Relaxed crystal structures

MnFeCo6 (Amm2), relaxed in r2SCAN:
{"group": "Amm2", "cell": {"a": 4.003, "b": 5.678, "c": 7.993}, "sites": [["Mn", "2a", 0, 0, 0], ["Fe", "2b", 0.5, 0, 0.2492], ["Co", "2a", 0, 0, 0.5027], ["Co", "2b", 0.5, 0, 0.7515], ["Co", "4d", 0, 0.2494, 0.25], ["Co", "4e", 0.5, 0.2435, 0.5017]]}

MnFeCo6 (P4/mmm), relaxed in r2SCAN:
{"group": "P4/mmm", "cell": {"a": 3.994, "c": 5.677}, "sites": [["Mn", "1a", 0, 0, 0], ["Fe", "1d", 0.5, 0.5, 0.5], ["Co", "1b", 0, 0, 0.5], ["Co", "1c", 0.5, 0.5, 0], ["Co", "4i", 0, 0.5, 0.2551]]}
